Relaxed crystal structures

CeMnRuGe2 (I-4m2), relaxed in r2SCAN:
{"group": "I-4m2", "cell": {"a": 4.112, "c": 10.794}, "sites": [["Ce", "2a", 0, 0, 0], ["Mn", "2c", 0, 0.5, 0.25], ["Ru", "2d", 0, 0.5, 0.75], ["Ge", "4e", 0, 0, 0.3781]]}

UNiRu2 (P4/mmm), relaxed in r2SCAN:
{"group": "P4/mmm", "cell": {"a": 3.999, "c": 3.73}, "sites": [["U", "1a", 0, 0, 0], ["Ni", "1c", 0.5, 0.5, 0], ["Ru", "2e", 0, 0.5, 0.5]]}

LaMnRuGe2 (I-4m2), relaxed in r2SCAN:
{"group": "I-4m2", "cell": {"a": 4.141, "c": 10.984}, "sites": [["La", "2a", 0, 0, 0], ["Mn", "2c", 0, 0.5, 0.25], ["Ru", "2d", 0, 0.5, 0.75], ["Ge", "4e", 0, 0, 0.3753]]}
